Relaxed structures: amorphous SiO2/HfO2 with an oxide layer of 75% Cs and 25% Ba

Each slab has the added oxide between SiO2 below and HfO2 above. Learned potentials melted, quenched and relaxed it. DFT then relaxed only its middle, for up to 12 steps.

A slab (Ba2Cs6Hf24O101Si24), relaxed in r2SCAN:
157
Lattice="10.5 0 0 0 10.5 0 0 0 30" pbc="T T F"
O 10.174 3.996 5.098
O 0.719 6.55 5.166
O 10.313 9.225 5.259
O 7.575 3.194 5.4
O 9.475 1.37 5.49
O 2.319 4.42 5.477
O 6.128 1.006 5.576
Si 0.816 5 5.731
Si 9.132 2.937 5.807
O 4.923 3.544 5.751
Si 0.765 8.012 5.87
O 2.261 8.677 5.93
O 4.152 6.164 6.019
Si 10.264 0.127 6.143
Si 6.217 2.586 6.077
Si 3.755 4.588 6.25
O 5.412 8.695 6.153
O 3.888 0.28 6.33
O 1.303 0.606 6.359
Si 5.433 10.312 6.471
Si 2.505 10.096 6.732
Si 4.936 7.294 6.896
O 0.504 5.069 7.329
O 6.242 6.45 7.343
O 9.269 3.171 7.411
O 0.287 7.834 7.414
O 9.679 10.195 7.606
O 6.409 2.52 7.703
O 3.454 4.271 7.813
O 8.171 8.088 7.764
O 6.099 10.469 7.953
Si 9.75 4.507 8.196
O 4.032 7.667 8.2
Si 9.619 8.668 8.164
O 8.523 5.543 8.322
Si 7.463 6.754 8.335
O 2.544 9.824 8.324
Si 6.594 1.3 8.764
Si 3.319 8.681 9.243
Si 3.45 4.254 9.418
O 8.067 1.383 9.501
O 10.233 4.185 9.68
O 6.652 7.19 9.685
O 9.734 8.491 9.736
O 4.919 4.876 9.908
O 5.554 1.445 9.986
O 3.065 2.864 10.04
O 2.426 5.404 10.058
Si 6.221 8.653 10.129
O 4.691 9.089 10.123
O 2.252 8.328 10.372
O 7.369 9.562 10.573
Si 8.518 1.244 11.092
Si 10 4.048 11.273
Si 9.263 8.808 11.268
Ba 2.215 1.078 11.449
O 9.535 2.493 11.492
Si 5.25 4.803 11.491
O 9.435 10.456 11.501
Si 5.711 1.78 11.581
Si 2.274 5.257 11.664
O 5.93 3.386 11.795
O 8.894 5.102 11.782
O 0.99 4.246 11.98
O 6.309 5.909 12.038
O 8.262 7.698 11.968
Si 1.758 8.216 11.977
O 7.218 1.293 12.058
O 0.149 8.383 12.055
O 3.766 4.831 12.267
O 4.531 1.203 12.446
O 1.997 6.659 12.405
Si 7.893 6.191 12.554
O 2.466 9.301 12.867
O 7.984 6.123 14.118
Cs 5.248 9.526 14.614
Cs 5.251 3.13 14.659
Cs 10.349 8.742 15.192
Cs 8.449 2.44 15.986
Cs 3.152 6.161 16.019
Cs 2.429 1.716 16.15
O 10.459 0.673 16.544
Ba 7.456 6.231 16.644
O 5.66 1.042 16.666
O 0.952 4.177 16.697
O 5.601 4.533 16.86
O 5.718 7.909 16.924
Hf 10.303 0.563 18.421
Hf 0.359 4.541 18.428
O 9.325 9.142 18.425
Hf 5.38 0.954 18.532
O 3.964 2.591 18.498
O 9.532 6.165 18.488
O 1.613 6.367 18.47
O 1.292 9.459 18.504
O 3.961 9.75 18.471
O 8.154 0.836 18.644
O 9.848 2.732 18.611
Hf 5.319 4.244 18.749
O 4.395 6.163 18.757
Hf 5.294 8.141 18.799
O 7.156 4.888 19.12
Hf 0.314 7.82 19.087
O 6.384 2.512 19.489
O 7.105 7.618 19.576
O 6.211 9.899 19.565
O 1.558 1.119 19.657
O 1.729 4.255 19.883
Hf 8.345 2.495 19.998
Hf 8.092 9.577 19.977
Hf 2.701 9.739 20.048
Hf 2.89 6.154 20.112
Hf 2.835 2.566 20.182
Hf 8.289 6.078 20.16
O 1.658 7.89 20.532
O 4.012 0.857 20.612
O 9.318 4.327 20.618
O 4.159 4.357 20.608
O 9.425 7.845 20.639
O 4.111 7.942 20.566
O 9.334 0.768 20.666
O 2.927 2.607 22.25
O 8.178 2.609 22.255
O 2.919 6.093 22.253
O 8.169 6.093 22.255
O 2.926 9.597 22.252
O 8.178 9.597 22.253
O 0.202 2.599 22.445
O 5.452 2.602 22.448
O 0.195 6.095 22.45
O 0.202 9.593 22.442
O 5.448 9.598 22.449
O 5.445 6.101 22.454
Hf 9.588 0.846 22.735
Hf 4.337 0.851 22.737
Hf 4.331 4.35 22.74
Hf 9.578 4.346 22.741
Hf 4.332 7.848 22.741
Hf 9.583 7.844 22.738
Hf 1.669 2.598 23.833
Hf 6.92 2.601 23.838
Hf 1.664 6.093 23.837
Hf 6.915 6.099 23.841
Hf 1.668 9.594 23.833
Hf 6.918 9.598 23.835
O 2.96 0.85 24.201
O 8.211 0.851 24.202
O 2.955 4.347 24.211
O 8.205 4.349 24.216
O 2.956 7.846 24.208
O 8.208 7.846 24.206
O 0.521 0.844 24.26
O 5.771 0.85 24.263
O 0.514 4.345 24.267
O 5.764 4.349 24.269
O 0.517 7.847 24.265
O 5.767 7.853 24.27

A slab (Ba2Cs6Hf24O101Si24), relaxed in r2SCAN:
157
Lattice="10.5 0 0 0 10.5 0 0 0 30" pbc="T T F"
O 3.506 0.895 5.001
O 6.03 0.002 5.128
O 8.492 1.073 5.229
O 0.724 1.404 5.152
O 3.828 8.836 5.44
Si 4.524 10.298 5.664
Si 2.151 1.126 5.884
Si 9.848 1.529 6.009
O 1.508 7.546 6.002
Si 7.138 0.727 6.074
O 4.62 3.964 6.113
O 7.426 4.479 6.058
O 1.972 4.996 6.21
O 9.909 5.659 6.292
O 9.697 3.078 6.415
Si 2.565 8.672 6.484
O 6.497 2.115 6.645
O 1.912 10.171 6.606
Si 6.124 3.7 6.716
Si 0.924 6.165 6.676
O 2.488 2.455 6.78
Si 3.104 3.962 6.781
Si 8.919 4.444 6.763
O 4.598 0.019 7.302
O 9.974 0.565 7.322
O 7.571 10.186 7.258
O 3.237 8.404 7.959
Si 8.942 10.105 8.14
O 3.309 4.565 8.246
O 0.801 6.593 8.245
O 6.092 4.233 8.26
O 8.658 4.427 8.382
O 9.435 8.549 8.374
Si 4.135 9.627 8.587
Si 10.479 7.623 9.215
O 3.155 0.159 9.333
Si 7.338 4.301 9.332
O 5.375 9.175 9.459
O 8.665 0.293 9.581
Si 3.74 4.053 9.735
Cs 0.178 2.798 9.837
O 9.642 6.609 10.133
O 0.91 8.64 10.055
O 3.19 2.656 10.21
O 7.176 5.609 10.204
O 7.466 3.029 10.264
O 7.529 8.063 10.311
O 4.419 5.141 10.63
Si 3.11 0.865 10.792
Si 8.187 6.703 10.832
Si 6.173 8.792 10.809
Si 8.404 0.144 11.216
O 1.548 0.449 11.264
Si 0.756 9.502 11.457
O 6.91 10.054 11.54
O 2.732 6.703 11.643
O 5.274 7.651 11.556
O 9.671 9.752 11.717
O 4.253 0.572 11.756
Si 4.3 6.359 11.834
O 8.6 1.565 11.938
Si 7.881 3.068 11.925
O 9.209 4.096 11.976
O 8.33 6.533 12.417
O 0.374 6.033 12.639
O 1.279 8.577 12.656
O 6.737 3.436 12.871
Si 1.648 6.996 12.863
Si 9.409 5.379 13.038
O 4.627 5.832 13.298
O 2.843 4.04 14.2
O 2.394 6.703 14.249
Cs 4.986 1.716 14.303
O 9.15 5.084 14.534
Si 3.471 5.427 14.522
Cs 0.856 2.16 14.592
Ba 6.658 7.097 14.929
O 6.446 9.511 15.327
O 1.321 10.048 15.765
O 4.195 5.695 15.941
Cs 9.16 10.081 16.495
Cs 0.425 6.339 16.595
O 4.017 0.318 16.787
O 8.25 7.128 16.814
Hf 5.833 10.077 17.046
O 6.641 1.341 17.144
Cs 8.373 3.739 17.118
O 5.502 7.792 17.425
Hf 2.181 10.426 17.375
O 1.582 1.828 17.652
O 2.589 7.704 17.762
Hf 4.127 6.431 17.928
Hf 7.286 7.336 18.447
Ba 5.103 2.779 18.592
O 7.139 9.399 18.685
O 3.132 4.677 18.832
O 6.133 5.525 18.756
O 0.574 9.455 18.945
O 0.08 4.329 18.963
O 3.285 9.879 19.226
Hf 1.395 2.857 19.338
O 8.69 6.321 19.661
Hf 2.15 8.226 19.672
O 3.824 6.997 19.946
O 0.049 1.641 20.133
O 5.602 0.84 20.192
O 3.096 2.138 20.172
O 6.655 7.535 20.545
Hf 10.168 5.331 20.611
O 1.264 6.643 20.565
Hf 6.676 9.645 20.651
Hf 10.414 10.329 20.69
Hf 3.74 0.392 20.84
Hf 3.15 5.304 20.772
Hf 6.831 5.579 20.805
O 1.483 4.129 21.224
O 5.042 4.532 21.188
O 8.622 9.609 21.23
O 8.438 4.364 21.292
O 1.687 9.569 21.31
O 4.875 9.266 21.42
O 3.282 0.213 22.945
O 6.786 0.214 22.946
O 10.287 0.215 22.941
O 3.273 5.465 22.937
O 6.778 5.463 22.933
O 10.288 5.464 22.937
O 3.285 2.937 23.137
O 6.79 2.938 23.134
O 10.288 2.937 23.139
O 3.281 8.188 23.138
O 6.783 8.188 23.129
O 10.281 8.189 23.132
Hf 1.536 4.055 23.425
Hf 5.035 4.054 23.419
Hf 8.539 4.052 23.421
Hf 1.531 9.305 23.425
Hf 5.033 9.305 23.428
Hf 8.534 9.305 23.424
Hf 3.287 1.468 24.528
Hf 6.788 1.471 24.528
Hf 10.287 1.466 24.529
Hf 3.279 6.716 24.522
Hf 6.78 6.718 24.517
Hf 10.281 6.719 24.522
O 1.534 0.174 24.9
O 5.036 0.175 24.901
O 8.541 0.175 24.898
O 5.039 2.617 24.948
O 1.532 5.425 24.899
O 5.029 5.425 24.887
O 8.532 5.427 24.889
O 8.529 7.867 24.949
O 1.538 2.617 24.955
O 8.537 2.618 24.955
O 1.528 7.868 24.952
O 5.033 7.865 24.95

A slab (Ba2Cs6Hf24O101Si24), relaxed in r2SCAN:
157
Lattice="10.5 0 0 0 10.5 0 0 0 30" pbc="T T F"
O 4.682 3.587 5.13
O 3.889 1.062 5.214
O 7.399 4.626 5.242
O 5.248 6.187 5.207
O 4.439 8.883 5.304
O 0.279 1.008 5.647
O 2.062 2.992 5.567
Si 5.783 4.693 5.625
O 9.86 3.636 5.818
Si 3.622 2.554 5.853
O 8.658 9.953 5.903
O 9.553 6.292 5.976
Si 5.192 7.603 6.002
Si 4.602 10.347 6.011
Si 0.587 2.57 6.139
Si 8.778 4.847 6.142
O 6.201 0.14 6.179
O 6.732 8.081 6.279
O 0.325 8.695 6.414
Si 10.162 10.208 6.444
Si 7.301 9.563 6.682
Si 10.303 7.266 7.067
O 5.727 4.439 7.218
O 4.367 7.405 7.372
O 3.867 2.398 7.473
O 4.069 10.345 7.557
O 8.222 4.952 7.689
O 1.017 6.368 7.683
O 0.714 2.523 7.754
O 10.142 0.188 7.998
O 9.318 7.638 8.312
O 7.586 9.566 8.284
Si 6.739 4.906 8.375
Si 4.22 1.172 8.499
Si 10.347 1.604 8.765
Si 4.479 6.776 8.846
O 8.822 2.153 8.953
O 3.241 5.708 9.014
O 5.985 6.176 9.033
O 5.66 1.105 9.25
Si 1.653 6.158 9.178
Si 8.567 8.693 9.308
O 6.759 3.791 9.53
O 3.119 1.314 9.655
O 1.739 7.644 9.877
Si 8.028 2.961 10.102
O 0.853 5.061 10.051
O 4.327 7.778 10.107
O 0.573 1.597 10.171
O 9.581 9.567 10.288
O 7.677 7.91 10.423
Si 6.077 0.919 10.815
O 8.988 4.013 10.784
Si 2.926 8.154 10.874
O 7.307 1.923 11.147
O 3.037 9.736 11.122
Si 3.251 0.813 11.184
O 6.409 9.945 11.297
Si 10.356 4.735 11.357
O 4.732 1.307 11.691
Si 0.666 1.851 11.757
Si 7.178 8.588 11.843
Si 9.876 9.677 11.906
Cs 5.1 5.325 12.095
O 2.198 1.496 12.182
O 0.492 3.393 12.156
O 10.055 5.934 12.264
O 2.786 7.424 12.303
O 10.123 0.759 12.369
O 0.617 8.844 12.453
O 8.504 9.207 12.64
O 6.352 7.724 12.854
Si 1.766 8.145 13.455
O 2.587 9.272 14.242
Cs 5.159 10.342 14.316
O 1.174 7.075 14.476
Cs 8.881 6.622 14.58
Cs 9.472 0.09 15.642
Cs 1.73 4.254 15.616
Cs 6.199 3.016 16.269
Ba 5.843 7.516 16.482
Ba 2.266 8.02 16.562
O 7.041 10.392 16.723
O 3.7 5.938 16.815
O 7.178 5.585 16.851
O 9.033 1.384 18.503
O 1.927 1.391 18.62
O 5.282 1.36 18.565
O 1.851 4.192 18.617
O 1.719 6.694 18.617
O 9.059 6.668 18.63
O 5.184 9.288 18.585
O 9.064 9.41 18.637
Hf 7.179 0.148 18.68
O 5.379 4.126 18.65
O 9.021 4.144 18.693
O 5.501 6.633 18.716
O 1.906 9.422 18.674
Hf 3.702 5.479 18.799
Hf 7.278 5.46 18.854
Hf 3.656 0.241 19.14
Hf 0.175 0.263 19.142
Hf 0.147 5.479 19.182
O 7.16 1.668 20.183
Hf 5.423 2.807 20.162
Hf 8.872 2.771 20.156
Hf 1.947 2.861 20.175
Hf 1.895 8.029 20.227
Hf 5.445 8.037 20.196
Hf 8.912 8.065 20.17
O 3.625 6.942 20.282
O 7.237 6.924 20.383
O 0.164 1.694 20.499
O 3.657 1.672 20.522
O 7.132 9.443 20.492
O 3.627 4.192 20.593
O 7.174 4.157 20.604
O 0.159 6.92 20.599
O 0.208 4.178 20.698
O 3.645 9.447 20.689
O 0.19 9.459 20.674
O 1.912 3.043 22.318
O 5.41 3.043 22.318
O 8.906 3.045 22.321
O 1.921 8.294 22.314
O 5.422 8.293 22.319
O 8.917 8.295 22.315
O 1.914 0.323 22.508
O 5.415 0.322 22.515
O 8.914 0.326 22.512
O 1.915 5.572 22.512
O 5.417 5.573 22.514
O 8.916 5.573 22.513
Hf 0.164 4.459 22.801
Hf 3.665 4.459 22.799
Hf 7.164 4.458 22.802
Hf 0.164 9.71 22.794
Hf 3.664 9.709 22.798
Hf 7.165 9.709 22.801
Hf 1.912 1.794 23.901
Hf 5.411 1.797 23.904
Hf 8.911 1.795 23.905
Hf 1.918 7.047 23.9
Hf 5.419 7.046 23.905
Hf 8.918 7.046 23.902
O 0.164 0.648 24.325
O 7.163 0.648 24.329
O 3.659 0.651 24.324
O 0.157 3.091 24.275
O 3.66 3.094 24.276
O 7.155 3.091 24.279
O 0.168 5.9 24.328
O 3.667 5.902 24.324
O 7.169 5.899 24.329
O 0.167 8.342 24.267
O 3.669 8.345 24.276
O 7.17 8.342 24.277

A slab (Ba2Cs6Hf24O101Si24), relaxed in r2SCAN:
157
Lattice="10.5 0 0 0 10.5 0 0 0 30" pbc="T T F"
O 6.951 3.549 5.149
O 6.337 0.711 5.219
O 4.456 2.57 5.52
O 8.089 6.135 5.475
O 9.718 8.455 5.532
Si 6.037 2.273 5.661
O 7.079 8.586 5.702
O 1.895 8.942 5.684
O 0.237 0.528 5.826
Si 7.242 4.876 6.122
Si 8.378 7.651 6.067
Si 0.393 9.435 6.125
Si 6.135 9.835 6.141
O 2.039 2.406 6.157
O 3.613 6.975 6.211
O 4.548 9.423 6.191
O 5.799 5.492 6.515
Si 3.227 8.515 6.539
O 9.952 2.892 6.647
Si 0.662 1.818 6.732
Si 3.451 2.865 6.776
O 3.433 4.455 7.058
Si 4.321 5.8 7.082
O 6.229 2.314 7.259
O 8.01 4.345 7.466
O 6.647 10.227 7.638
O 8.595 7.397 7.655
O 0.296 9.447 7.739
Si 8.977 3.139 7.93
O 2.76 8.645 8.113
O 3.767 2.085 8.193
Si 6.831 1.205 8.259
O 0.946 1.65 8.343
O 8.358 1.677 8.361
O 4.397 6.359 8.578
Si 1.286 8.733 8.8
O 0.512 7.299 8.977
Si 9.352 7.427 9.098
O 9.84 3.415 9.266
O 5.915 1.271 9.563
Si 4.364 1.774 9.697
Cs 2.013 4.955 9.739
Si 0.193 2.088 9.76
O 9.124 8.836 9.892
O 8.852 6.208 10.041
Si 4.654 6.921 10.088
O 1.161 9.524 10.195
O 9.789 0.87 10.349
O 5.716 8.19 10.347
O 3.653 0.617 10.587
O 4.321 3.126 10.598
O 5.59 5.677 10.633
Si 10.144 9.841 10.688
O 3.298 7.179 10.82
O 1.06 2.605 11.007
Si 9.006 5.773 11.607
O 6.684 2.844 11.78
O 10.052 4.599 11.826
Si 5.968 8.508 11.922
Si 5.155 3.056 12.042
Si 3.885 0.345 12.212
Si 5.969 5.649 12.187
O 7.582 5.486 12.328
O 7.531 8.791 12.295
O 9.945 9.632 12.28
Si 0.486 3.346 12.443
O 9.604 7.057 12.439
O 5.214 9.844 12.4
O 4.434 1.801 12.843
O 5.605 7.147 12.811
O 5.045 4.502 12.886
Si 8.993 8.473 12.946
Ba 7.855 1.19 13.033
O 2.683 10.292 13.045
O 10.066 2.316 13.236
O 1.701 3.884 13.295
Cs 2.337 6.874 13.451
O 8.984 8.615 14.52
Ba 1.664 1.355 14.717
Cs 8.947 5.096 15.065
O 7.409 2.318 15.27
O 9.973 0.468 16.023
Cs 5.011 8.746 16.086
Hf 9.137 9.161 16.522
O 3.102 0.418 16.671
Hf 8.511 1.742 16.655
Cs 4.772 3.162 16.814
O 8.619 7.222 16.968
O 7.628 10.301 16.96
O 9.042 3.51 17.455
O 3.124 6.578 17.52
Hf 2.572 0.218 18.478
O 1.079 1.553 18.573
O 7.472 1.781 18.56
Cs 1.135 4.691 18.562
O 1.426 8.956 18.618
O 9.305 9.115 18.576
O 7.131 5.357 18.88
Hf 8.129 7.192 18.899
O 6.734 8.685 18.864
Hf 2.876 7.539 19.114
O 4.016 9.225 19.172
Hf 8.1 3.555 19.264
Hf 7.843 10.434 19.266
O 4.008 1.378 19.369
O 4.309 4.148 19.804
O 9.61 7.115 20.103
O 9.665 3.284 20.279
O 4.411 6.92 20.313
Hf 0.233 8.786 20.319
O 9.457 0.212 20.432
Hf 0.397 1.711 20.422
Hf 5.724 5.363 20.442
Hf 5.49 8.684 20.455
Hf 3.969 2.527 20.825
O 1.653 7.353 20.763
O 6.633 10.39 20.845
O 1.605 0.026 20.876
O 2.021 3.066 20.878
O 6.753 3.605 20.87
O 6.869 7.113 20.877
O 0.32 1.798 22.525
O 5.569 1.798 22.532
O 0.32 5.298 22.526
O 5.569 5.297 22.532
O 0.321 8.797 22.527
O 5.57 8.797 22.532
O 2.847 1.793 22.727
O 8.095 1.793 22.727
O 2.848 5.293 22.725
O 8.096 5.294 22.727
O 2.849 8.793 22.724
O 8.098 8.792 22.728
Hf 1.736 0.043 23.011
Hf 6.985 0.042 23.016
Hf 1.735 3.543 23.01
Hf 6.984 3.543 23.016
Hf 1.735 7.043 23.01
Hf 6.984 7.043 23.016
Hf 4.32 1.791 24.117
Hf 9.573 1.792 24.111
Hf 4.319 5.292 24.116
Hf 9.572 5.293 24.112
Hf 4.32 8.791 24.115
Hf 9.573 8.791 24.114
O 0.367 0.046 24.484
O 3.175 0.042 24.538
O 5.616 0.045 24.488
O 8.427 0.042 24.539
O 0.367 3.544 24.482
O 3.175 3.544 24.538
O 5.616 3.545 24.49
O 8.427 3.543 24.538
O 0.368 7.045 24.484
O 3.174 7.042 24.537
O 5.616 7.046 24.49
O 8.427 7.042 24.541

A slab (Ba2Cs6Hf24O101Si24), relaxed in r2SCAN:
157
Lattice="10.5 0 0 0 10.5 0 0 0 30" pbc="T T F"
O 7.549 8.555 5.056
O 9.002 6.321 5.237
O 10.416 8.448 5.192
O 5.518 10.246 5.4
O 6.22 2.295 5.587
Si 8.935 7.883 5.597
O 3.552 1.296 5.697
O 8.865 1.651 5.78
O 2.024 6.709 5.849
O 2.268 9.375 5.809
O 0.997 1.225 5.925
O 8.237 4.099 6.047
O 0.493 4.634 5.995
Si 5.123 1.172 6.077
Si 1.264 8.144 6.096
Si 6.49 9.203 6.134
Si 2.34 0.419 6.331
Si 7.66 2.62 6.299
Si 9.44 5.14 6.265
Si 1.809 5.321 6.716
Si 10.136 1.412 6.75
O 3.163 4.462 7.018
O 5.609 8.139 6.99
O 8.773 8.165 7.205
O 7.305 10.165 7.183
O 9.89 0.076 7.629
O 0.75 8.021 7.645
O 5.156 1.197 7.715
O 9.471 5.821 7.743
O 10.246 2.674 7.779
O 2.434 0.303 7.941
O 7.465 2.416 7.903
Si 8.641 9.618 7.907
O 1.423 5.681 8.269
O 5.323 3.706 8.415
Si 4.047 4.688 8.41
O 4.529 6.225 8.421
Si 0.167 6.698 8.441
Si 5.025 7.752 8.466
Si 6.013 2.256 8.612
O 3.753 8.69 8.882
Si 2.905 10.002 9.254
Si 10.447 2.533 9.406
O 8.619 9.449 9.495
O 6.185 7.944 9.557
O 3.332 4.343 9.798
O 0.646 1.167 9.9
O 10.089 7.22 9.877
O 0.765 3.78 10.002
O 3.918 0.46 10.059
O 6.086 1.829 10.178
O 8.991 2.596 10.176
O 1.746 9.543 10.265
Si 9.255 8.445 10.604
Si 2.104 4.181 10.844
Si 5.18 0.718 10.995
Si 0.75 0.137 11.219
Si 6.326 8.304 11.154
O 6.136 9.954 11.301
O 7.938 7.979 11.459
O 10.238 9.309 11.563
Si 9.038 2.31 11.766
O 2.497 2.894 11.768
O 1.882 5.441 11.772
O 10.079 1.183 12.148
O 5.288 7.546 12.068
Cs 5.794 4.537 12.179
O 1.984 0.389 12.329
O 4.555 1.317 12.368
Ba 2.627 7.762 12.433
Si 2.954 1.662 12.758
O 8.259 3.174 12.769
Cs 8.085 10.058 14.062
Ba 1.214 4.184 14.194
O 2.87 2.129 14.256
O 2.268 6.794 14.75
O 10.096 9.889 15.669
O 10.031 3.658 15.784
O 10.334 6.737 16.036
Si 1.519 6.783 16.183
Cs 4.147 9.523 16.336
Cs 4.73 4.768 16.541
O 1.77 5.315 16.885
O 1.693 8.155 17.046
Hf 9.899 8.651 17.009
Cs 1.384 1.491 17.151
Hf 9.933 4.924 17.173
O 7.929 8.716 17.271
Cs 7.396 1.572 17.499
O 8.02 4.934 17.527
O 0.263 3.761 18.649
O 0.099 9.655 18.64
O 5.529 9.903 18.688
O 0.335 6.559 18.809
O 5.734 6.723 18.84
O 3.141 3.358 18.869
O 5.913 3.599 18.866
O 3.008 6.737 18.912
O 2.859 10.123 19.03
Hf 6.948 8.529 19.052
Hf 1.994 4.967 19.205
Hf 7.087 5.195 19.294
Hf 1.835 8.434 19.261
O 8.171 6.987 19.634
O 8.928 1.634 19.749
O 8.105 9.616 20.185
Hf 4.576 3.363 20.323
Hf 9.992 3.102 20.442
Hf 4.422 10.08 20.352
Hf 9.827 10.393 20.403
O 8.67 4.674 20.457
Hf 9.82 6.516 20.53
Hf 4.405 6.752 20.491
O 5.101 1.455 20.78
O 3.326 5.019 20.754
O 3.184 8.383 20.814
O 0.706 4.949 20.924
O 0.409 8.395 20.871
O 5.739 8.444 20.903
O 0.651 1.478 20.985
O 5.836 5.05 20.978
O 4.615 3.213 22.601
O 9.867 3.216 22.591
O 4.616 6.71 22.6
O 9.867 6.708 22.59
O 4.62 10.209 22.598
O 9.87 10.208 22.59
O 1.895 3.204 22.792
O 7.142 3.208 22.795
O 1.895 6.704 22.794
O 7.144 6.707 22.796
O 1.897 10.205 22.789
O 7.145 10.207 22.791
Hf 0.785 1.454 23.074
Hf 6.032 1.457 23.084
Hf 0.781 4.955 23.077
Hf 6.03 4.958 23.085
Hf 0.784 8.453 23.075
Hf 6.033 8.458 23.084
Hf 3.365 3.203 24.184
Hf 8.62 3.207 24.178
Hf 3.367 6.703 24.184
Hf 8.621 6.705 24.179
Hf 3.367 10.203 24.182
Hf 8.621 10.206 24.176
O 9.915 1.459 24.544
O 9.915 8.456 24.547
O 2.22 1.452 24.606
O 4.663 1.457 24.556
O 7.475 1.456 24.605
O 2.219 4.952 24.607
O 4.66 4.958 24.559
O 7.473 4.957 24.609
O 9.913 4.96 24.551
O 2.22 8.455 24.606
O 4.662 8.456 24.555
O 7.474 8.459 24.607

A slab (Ba2Cs6Hf24O101Si24), relaxed in r2SCAN:
157
Lattice="10.5 0 0 0 10.5 0 0 0 30" pbc="T T F"
O 5.884 4.93 5.075
O 6.747 2.186 5.162
O 7.482 9.965 5.228
O 4.007 6.961 5.36
O 6.456 7.503 5.373
O 4.28 2.982 5.524
O 2.395 1.121 5.644
O 2.08 8.963 5.568
Si 5.82 3.424 5.731
O 1.711 3.65 5.728
O 1.597 6.34 5.697
Si 5.43 6.338 5.803
Si 7.099 0.85 6.028
Si 2.645 7.499 6.049
Si 7.484 8.54 6.04
O 9.919 5.189 6.147
O 8.898 7.745 6.086
Si 2.865 2.581 6.165
Si 1.023 4.974 6.339
Si 1.762 10.338 6.398
O 0.201 0.15 6.728
O 5.765 0.5 6.928
O 8.332 1.097 7.048
Si 9.241 6.435 6.976
O 6.34 3.605 7.272
O 5.428 6.012 7.418
O 7.07 8.876 7.588
O 7.943 5.783 7.668
O 2.886 7.628 7.654
O 3.097 2.569 7.764
O 2.472 10.2 7.842
Si 9.657 0.679 7.858
O 1.308 4.886 7.941
Si 6.574 5.019 8.055
O 10.321 6.966 8.098
Si 6.027 9.979 8.178
Si 3.154 8.936 8.576
O 10.076 2.051 8.653
O 4.735 9.194 8.706
Si 0.453 5.754 8.986
O 9.486 10.011 8.99
O 6.714 0.301 9.352
Si 3.048 2.594 9.371
O 9.938 4.582 9.457
O 6.572 4.758 9.63
O 1.565 2.804 9.947
Si 10.487 3.084 9.865
O 3.659 1.178 9.974
O 2.529 8.8 10.041
O 3.901 3.75 10.105
O 1.14 6.457 10.24
Si 9.589 9.721 10.581
Si 6.966 0.81 10.843
O 7.127 2.412 10.851
O 9.639 8.133 10.99
Si 6.831 4.016 11.052
O 0.546 10.295 11.107
O 8.332 0.005 11.324
O 10.006 3.083 11.415
Si 1.891 9.402 11.392
Si 4.06 0.921 11.537
Si 0.332 7.076 11.507
O 5.62 0.406 11.695
Si 3.945 3.879 11.771
O 8.038 4.711 11.828
O 5.544 4.238 11.995
O 3.057 10.256 12.134
O 3.847 2.294 12.338
O 10.246 5.849 12.333
O 1.403 8.092 12.254
Si 9.51 4.33 12.454
O 3 4.859 12.51
Cs 4.62 7.122 13.047
O 9.557 3.847 13.925
Cs 10.029 1.114 14.042
Cs 8.319 7.355 14.614
Cs 5.635 2.757 15.116
O 5.48 5.616 15.437
Cs 1.788 4.896 15.677
O 1.103 0.479 16.285
O 8.491 0.305 16.437
O 10.165 6.78 16.455
O 6.041 8.412 16.475
Ba 3.19 9.558 16.837
O 5.326 0.596 16.893
Cs 8.639 4.091 16.912
Hf 5.489 6.571 17.085
Hf 6.832 10.035 17.347
Hf 10.201 0.18 17.589
O 3.705 6.335 17.877
O 6.818 5.837 18.247
O 10.169 2.079 18.251
Hf 10.221 7.349 18.28
O 8.842 8.986 18.279
O 1.002 9.055 18.253
O 7.417 2.363 19.026
O 1.291 6.166 19.016
O 3.481 9.394 19.303
O 6.585 9.595 19.324
O 9.138 6.013 19.449
Ba 2.212 2.478 19.662
O 10.209 0.23 19.897
Hf 3.48 6.113 19.896
Hf 9.167 2.151 20.013
O 5.016 4.425 20.02
Hf 6.902 5.962 20.229
O 5.162 7.215 20.237
Hf 1.506 9.323 20.291
Hf 8.615 9.341 20.3
Hf 6.044 2.731 20.44
O 10.338 3.698 20.438
O 4.993 1.049 20.459
O 10.305 8.101 20.482
Hf 4.991 9.555 20.511
Hf 0.29 5.591 20.64
O 2.349 4.656 20.859
O 2.303 0.504 20.994
O 7.96 0.714 20.994
O 7.578 4.126 20.96
O 2.497 7.619 20.958
O 7.679 7.688 20.985
O 6.346 2.448 22.561
O 1.095 2.451 22.559
O 1.091 5.938 22.569
O 6.342 5.938 22.563
O 1.093 9.437 22.558
O 6.344 9.438 22.556
O 3.62 2.441 22.75
O 3.616 9.435 22.747
O 8.87 2.445 22.757
O 3.616 5.937 22.763
O 8.867 5.942 22.766
O 8.867 9.443 22.754
Hf 2.504 0.689 23.036
Hf 7.754 0.693 23.044
Hf 2.5 4.188 23.049
Hf 2.499 7.686 23.048
Hf 7.752 7.691 23.045
Hf 7.752 4.192 23.051
Hf 5.086 2.438 24.14
Hf 10.339 2.442 24.143
Hf 5.087 5.936 24.145
Hf 5.084 9.436 24.135
Hf 10.336 9.441 24.141
Hf 10.335 5.941 24.152
O 1.127 0.693 24.503
O 6.375 0.689 24.508
O 1.127 4.188 24.522
O 6.375 4.19 24.52
O 1.126 7.693 24.52
O 6.375 7.69 24.512
O 3.937 0.686 24.561
O 9.188 0.692 24.572
O 3.936 4.184 24.575
O 9.188 4.191 24.579
O 3.937 7.691 24.571
O 9.186 7.696 24.573
